Relaxed surfaces of Ca3Ti2O7 (Cmc21)

Miller indices refer to the conventional cell with roughly a = 19.5 Å, b = 5.4 Å, c = 5.4 Å. A slab's termination, or an adsorbate's site, needn't be the most stable one. Unless it was free, the lattice is the bulk crystal's, which may come from another functional.

A (112) slab (30 Ca, 70 O and 20 Ti atoms), relaxed in r2SCAN with the first 44 atoms held:
120
Lattice="10.0625 0 0 -2.9045 11.7547 0 0 0 27.3447" pbc="T T F"
Ca 5.483 0.132 11.507
O 3.924 5.558 11.637
O -0.753 9.029 11.56
O 0.329 11.541 11.693
O 0.584 3.519 11.753
Ti 5.661 6.373 11.896
Ca 8.979 0.827 12.339
O 7.417 7.184 12.271
Ca 2.426 1.863 12.413
Ti -0.681 7.292 12.377
O 1.241 7.381 12.592
O 4.915 10.234 12.679
Ca 3.28 8.396 12.756
O 6.254 4.715 12.866
Ti 6.387 2.803 13.104
O 8.351 2.953 13.132
O -2.001 11.012 13.086
O 4.465 2.577 13.153
O -0.661 5.492 13.273
O 6.574 0.854 13.433
Ti 0.045 3.723 13.585
O 5.006 7.099 13.626
Ca 6.789 9.048 13.565
Ca 0.222 10.127 13.662
Ca 4.031 4.746 13.922
O 0.699 1.888 13.975
O 1.782 4.4 14.107
O 2.472 10.172 14.052
O -0.869 8.133 14.167
Ti 4.208 10.987 14.311
O 8.869 0.043 14.685
Ti 0.771 0.152 14.792
Ca 7.527 5.441 14.753
Ca 0.974 6.477 14.827
O 2.693 0.241 15.006
O 6.367 3.094 15.094
Ca 4.732 1.256 15.171
O 4.802 9.329 15.281
O -0.549 3.871 15.501
Ti 4.934 7.417 15.518
O 6.899 7.567 15.547
O 3.013 7.191 15.567
O -2.113 10.106 15.688
O 5.122 5.467 15.848
Ca 9.042 3.248 7.749
O 7.902 1.045 7.839
O 8.514 5.417 7.946
Ca 3.564 11.211 7.889
O 6.327 7.255 8.175
O 0.956 1.801 8.296
O 4.741 5.152 8.313
Ti 6.516 5.528 8.407
O 6.776 3.424 8.619
O -0.646 7.99 8.572
O 4.678 9.585 8.742
Ti -0.086 6.359 8.832
Ca 4.087 7.255 8.901
Ca 9.666 0.085 8.984
Ca 3.057 0.98 8.957
O 5.334 0.887 9.13
O 0.613 4.404 9.161
O 1.738 6.938 9.206
O -0.774 10.761 9.342
Ti 7.089 1.847 9.417
O 8.901 2.425 9.929
Ti 0.876 2.758 9.893
Ca 7.521 8.074 9.915
Ca 0.888 9.009 9.957
Ca 4.746 3.838 10.181
O 2.746 2.768 10.275
O 6.511 5.609 10.317
O 7.635 0.048 10.416
Ti 4.83 9.909 10.54
O 6.857 10.131 10.612
O -0.589 6.36 10.68
O 2.924 9.701 10.845
O 0.819 0.879 10.905
O 5.098 7.951 10.982
Ca 1.711 5.515 11.114
Ti -1.37 10.888 11.056
O 6.42 2.477 11.21
Ca 8.297 4.337 11.156
Ca 8.203 2.036 15.966
Ca 1.638 3.044 16.011
Ti -1.427 8.311 15.971
O 3.531 11.68 16.091
Ca 2.533 9.365 16.296
O -0.733 6.521 16.395
O 3.867 3.013 16.476
O 0.645 0.973 16.666
O 0.286 9.024 16.697
Ti 5.624 3.867 16.799
O 7.414 4.669 17.044
Ca 6.04 10.31 16.959
Ti -0.756 4.826 17.25
Ca -0.457 11.098 17.298
O 1.271 4.827 17.508
Ca 3.298 5.822 17.512
O 4.942 7.597 17.558
O 6.169 2.135 17.7
Ti 6.358 0.312 17.852
O 7.896 8.366 17.94
O 4.506 0.119 18.116
O 8.307 0.51 18.078
O -0.635 2.929 18.123
O 3.845 10.045 18.259
Ti 0.066 1.206 18.358
O 4.976 4.536 18.445
Ca 6.777 6.294 18.466
Ca 3.954 2.279 18.628
Ca 0.164 7.624 18.676
O -2.38 11.005 18.819
O -0.898 5.588 18.982
Ti 4.233 8.449 18.996
O 2.693 7.493 19.098
O 1.621 1.972 19.154
Ca 0.704 4.013 19.51
Ti 7.62 9.269 19.504
O 5.897 8.47 19.936
O -0.981 8.797 20.283

A (511) slab (24 Ca, 56 O and 16 Ti atoms), relaxed in r2SCAN with the first 38 atoms held:
96
Lattice="7.6765 0 0 1.8418 13.6388 0 0 0 25.6905" pbc="T T F"
O 6.74 3.532 11.071
Ca 2.73 11.632 11.147
Ca 6.502 11.585 11.194
Ti 0.949 3.514 11.433
Ti 4.787 3.514 11.434
Ti 4.757 8.96 11.423
Ti 8.594 8.959 11.424
O 2.871 9.322 11.402
Ca 6.564 1.016 11.533
Ca 2.791 1.063 11.486
Ca 6.875 6.129 11.537
O 6.717 8.511 11.453
Ca 3.007 6.108 11.558
O 2.909 3.489 11.882
O 5.028 5.102 12.575
O 1.27 7.371 12.605
O 0.694 1.967 12.652
O 5.105 10.408 12.66
O 7.008 13.202 12.725
O 5.139 2.349 13.034
O 0.645 4.715 12.965
O 4.502 7.756 12.983
O 8.457 10.063 13.008
O 2.684 12.857 13.074
O 2.933 0.832 13.799
Ca 2.694 8.885 13.922
Ca 6.599 8.932 13.875
O 6.74 6.622 14.129
Ti 0.98 0.814 14.161
Ti 4.818 0.814 14.161
O 2.909 5.811 14.18
Ti 0.949 6.26 14.151
Ti 4.787 6.259 14.151
Ca 8.502 12.002 14.214
Ca 3.068 3.429 14.265
Ca 6.876 3.408 14.286
Ca 4.598 11.955 14.261
O 6.778 0.789 14.609
O 8.571 9.919 7.728
O 6.573 1.781 7.768
O 0.895 4.6 7.801
O 4.877 7.958 7.787
O 4.647 13.576 7.885
Ca 0.666 0.722 8.409
O 2.885 6.22 8.384
Ca 5.018 0.566 8.55
O 6.651 11.813 8.542
O 2.893 11.457 8.636
Ca 6.688 3.694 8.725
Ca 2.944 8.982 8.705
Ti 8.521 11.382 8.7
Ca 2.733 3.736 8.84
Ti 1.007 6.078 8.79
Ti 4.741 6.501 8.779
Ca 6.761 8.836 8.792
Ti 4.701 12.032 8.759
O 6.721 6.266 8.91
O 4.604 4.589 9.738
O 1.119 7.885 9.736
O 8.749 13.174 9.734
O 5.006 10.037 9.848
O 1.319 2.325 9.951
O 8.352 10.537 10.316
O 4.608 1.904 10.365
O 1.265 5.128 10.365
O 4.49 7.333 10.352
O 4.637 12.725 10.438
O 2.915 10.715 15.096
O 1.175 2.487 15.175
O 5.08 4.608 15.199
O 1.332 7.713 15.334
O 6.459 12.87 15.259
O 4.509 1.94 15.73
O 4.603 7.359 15.691
O 6.64 10.23 15.799
O 3.12 13.381 15.764
O 0.744 5.135 15.854
Ca 2.856 6.095 16.568
Ti 1.038 3.278 16.812
Ti 4.883 3.725 16.806
O 2.869 3.751 16.846
Ca 6.562 6.279 16.756
Ti 2.878 11.397 16.759
O 8.663 11.826 16.836
Ti 6.655 11.992 16.835
O 6.706 3.201 16.896
Ca 2.956 0.726 17.014
Ca 6.868 0.757 16.978
Ca 8.393 9.233 16.95
O 4.769 11.712 17.149
Ca 5.046 9.171 17.162
O 2.836 9.857 17.646
O 1.118 1.828 17.833
O 4.819 5.18 17.776
O 6.81 8.107 17.814
O 6.771 13.463 17.849

A (001) slab (12 Ca, 28 O and 8 Ti atoms), relaxed in r2SCAN with the first 20 atoms held:
48
Lattice="5.4062 0 0 -2.7031 9.6927 0 0 0 25.4875" pbc="T T F"
Ca 1.398 3.636 11.155
Ca -1.305 6.056 11.155
O 4.442 0 11.287
Ti 4.054 1.932 11.332
Ti 1.351 7.761 11.332
O 3.71 3.83 11.48
O 1.006 5.862 11.48
Ca 1.373 0 11.57
O 0.215 2.174 12.528
O 2.919 7.519 12.528
O 2.913 1.634 12.96
O 0.209 8.059 12.96
Ca 4.008 3.636 13.88
Ca 1.305 6.056 13.88
O 0.965 0 14.012
Ti 1.352 1.932 14.057
Ti -1.351 7.761 14.057
O 1.697 3.83 14.205
O -1.006 5.862 14.205
Ca 4.033 0 14.295
O 2.978 1.778 7.65
O 0.275 7.915 7.65
O 0.891 0 8.344
Ti 1.522 1.82 8.64
Ca 3.911 3.66 8.569
Ca 1.208 6.033 8.569
Ti -1.181 7.873 8.64
O 1.497 3.784 8.716
O -1.206 5.908 8.716
Ca 4.09 0 8.824
O -0.334 2.106 9.701
O 2.369 7.586 9.701
O 2.402 1.608 10.241
O -0.301 8.085 10.241
O -0.312 2.05 15.127
O 2.391 7.643 15.127
O 2.4 1.692 15.626
O -0.303 8.001 15.626
Ca 1.496 3.673 16.651
Ca -1.207 6.02 16.651
Ti 4.291 1.956 16.784
Ti 1.588 7.736 16.784
Ca 1.469 0 16.904
O 3.752 3.744 16.885
O 1.049 5.948 16.885
O 3.942 0 16.974
O 0.396 1.958 17.702
O 3.099 7.734 17.702

A (111) slab (18 Ca, 42 O and 12 Ti atoms), relaxed in r2SCAN with the first 26 atoms held:
72
Lattice="7.6765 0 0 1.9037 9.8808 0 0 0 26.2074" pbc="T T F"
O 4.564 5.698 11.167
O 1.332 6.227 11.275
Ca 3.069 7.802 11.734
Ca 6.937 7.808 11.704
O 9.008 9.432 11.91
O 2.66 0.082 12.012
Ca 4.757 1.554 12.106
Ca 0.853 1.541 12.172
O 1.359 3.734 12.555
O 6.802 5.385 12.75
O 4.711 3.639 13.036
Ti 4.849 5.57 13.062
Ti 8.688 5.57 13.062
O 5.09 7.524 13.137
O 2.971 5.797 13.449
O 6.802 9.649 13.594
O 8.383 7.417 13.676
Ti 4.849 9.359 13.813
Ti 8.688 9.359 13.812
O 7.132 1.369 14.043
O 2.971 9.002 14.084
O 2.808 1.273 14.524
Ca 6.626 3.543 14.524
Ca 2.853 3.556 14.459
O 8.433 4.953 14.932
O 5.201 5.482 15.04
O 4.967 7.03 7.545
Ca 3.195 8.414 8.143
O 3.052 0.423 8.15
O 6.706 0.971 8.227
Ca 6.545 8.444 8.26
Ca 4.763 2.103 8.641
Ca 1.034 2.188 8.664
O 5.008 4.288 8.929
O 2.86 6.229 9.016
O 8.736 8.191 9.045
Ti 4.817 6.095 9.097
O 0.895 4.349 9.309
Ti 8.712 6.211 9.469
O 6.788 6.443 9.57
Ti 6.775 0.21 9.933
O 0.999 0.31 9.894
O 4.659 8.166 9.913
Ti 2.902 0.153 10.092
O 6.78 9.828 10.213
O 3.094 2.121 10.265
O 6.625 2.006 10.678
Ca 6.604 4.294 10.721
Ca 2.868 4.264 10.841
Ca 3.158 7.028 15.591
Ca 6.893 6.996 15.587
O 5.227 8.658 15.629
O 8.408 9.056 15.695
Ca 4.812 0.779 15.943
Ca 1.066 0.828 16.162
O 5.123 2.93 16.284
O 2.981 4.685 16.566
Ti 1.047 4.908 16.752
O 8.882 6.716 17.03
Ti 4.92 4.935 17.075
O 6.875 4.924 17.106
O 1.035 3.003 17.23
O 4.702 6.735 17.417
O 2.962 8.73 17.353
Ti 5.007 8.642 17.466
Ti 8.72 8.754 17.471
O 3.078 0.628 17.552
O 6.745 0.643 17.813
O 6.828 8.428 17.817
Ca 3.144 2.778 17.978
Ca 6.626 2.828 18.124
O 4.792 4.072 18.666

A (312) slab (30 Ca, 70 O and 20 Ti atoms), relaxed in r2SCAN with the first 48 atoms held:
120
Lattice="11.4436 0 0 5.1495 10.9587 0 0 0 27.6071" pbc="T T F"
Ca 3.589 3.74 11.667
O 8.773 0.385 11.904
Ca 13.621 7.07 11.952
O 5.915 9.469 11.995
O 6.048 0.188 12.063
O 5.982 4.154 12.064
Ca 8.392 5.232 12.127
O 11.449 6.241 12.085
O 8.656 10 12.241
O 11.127 1.686 12.418
Ti 7.513 8.452 12.395
O 6.368 6.849 12.649
Ti 12.721 10.026 12.617
Ca 1.631 0.546 12.766
O 3.895 1.747 12.83
O 3.816 5.752 12.843
O 9.078 7.356 12.875
Ca 11.663 3.876 13.051
O 8.749 2.854 13.216
Ca 6.465 2.157 13.284
O 14.177 8.928 13.265
O 11.423 8.7 13.392
Ti 5.576 5.339 13.533
Ti 10.785 6.915 13.756
Ca 4.866 8.474 13.944
Ca 9.749 0.846 14.229
O 10.05 5.119 14.181
O 2.043 3.244 14.272
O 7.325 4.922 14.34
O 7.259 8.888 14.342
O 7.577 0.017 14.362
Ca 9.669 9.966 14.404
O 4.783 3.775 14.518
Ti 3.64 2.227 14.672
O 12.404 6.42 14.695
O 2.495 0.624 14.926
Ti 8.848 3.802 14.895
Ca 2.908 5.28 15.043
O 5.172 6.481 15.108
O 5.093 10.486 15.12
O 5.206 1.132 15.153
Ca 12.94 8.61 15.329
O 10.304 2.703 15.543
O 10.026 7.588 15.493
Ca 7.742 6.891 15.561
O 7.551 2.475 15.67
Ti 6.853 10.073 15.81
Ti 6.912 0.69 16.034
O 8.591 5.124 7.526
O 7.209 7.676 8.265
O 13.261 9.877 8.475
Ca 9.403 3.436 8.645
Ti 8.347 6.324 8.742
O 11.53 4.144 8.768
Ca 7.822 9.64 9.228
Ti 13.504 8.418 9.383
O 12.767 6.711 9.584
O 10.013 6.431 9.672
O 10.361 1.448 9.827
O 4.785 4.756 9.799
O 9.911 10.294 9.811
Ca 6.969 0.376 9.855
Ca 12.412 2.412 9.875
O 7.387 5.241 9.988
Ti 11.585 5.332 10.088
Ca 5.683 6.912 10.106
O 15.177 8.235 10.078
O 7.854 2.526 10.221
Ti 6.156 3.752 10.243
O 5.143 2.101 10.367
O 2.47 0.815 10.477
O 7.88 7.995 10.677
O 12.633 9.051 10.949
Ca 15.639 10.315 10.853
Ti 4.259 0.541 11.116
O 10.101 3.938 11.071
O 12.906 4.206 11.116
Ca 10.287 8.27 11.052
Ti 9.537 2.198 11.324
Ca 12.542 2.365 16.307
Ca 11.043 5.599 16.374
O 11.322 9.848 16.496
O 3.458 2.694 16.651
Ca 5.647 3.674 16.662
O 8.916 4.779 16.712
O 14.766 7.906 16.769
O 6.026 8.457 16.827
O 8.54 9.65 16.776
Ti 4.978 6.834 16.862
O 8.466 0.163 17.083
Ti 10.118 8.638 17.224
Ca 15.624 9.981 17.231
O 1.197 0.228 17.343
O 12.712 4.492 17.287
O 3.915 5.344 17.351
O 6.51 5.883 17.525
Ca 9.125 2.321 17.602
O 6.106 1.383 17.811
O 11.533 7.375 17.881
Ca 3.686 0.796 18.083
Ca 13.557 6.529 18.154
O 8.682 7.222 18.222
Ti 8.275 5.336 18.287
Ti 2.952 3.788 18.448
O 1.927 2.353 18.844
O 7.511 3.622 18.799
Ca 7.196 8.918 18.757
Ca 12.126 10.461 18.839
O 10.797 1.834 18.957
O 10.176 9.371 18.963
Ti 0.78 0.543 19.158
O 4.573 3.095 19.224
O 5.057 9.92 19.284
Ti 6.253 2.398 19.374
O 9.774 5.127 19.402
Ca 11.676 3.806 19.466
O 13.69 4.939 19.682
Ca 10.308 7.243 19.729
O 7.527 10.88 19.765
O 6.782 1.087 20.382
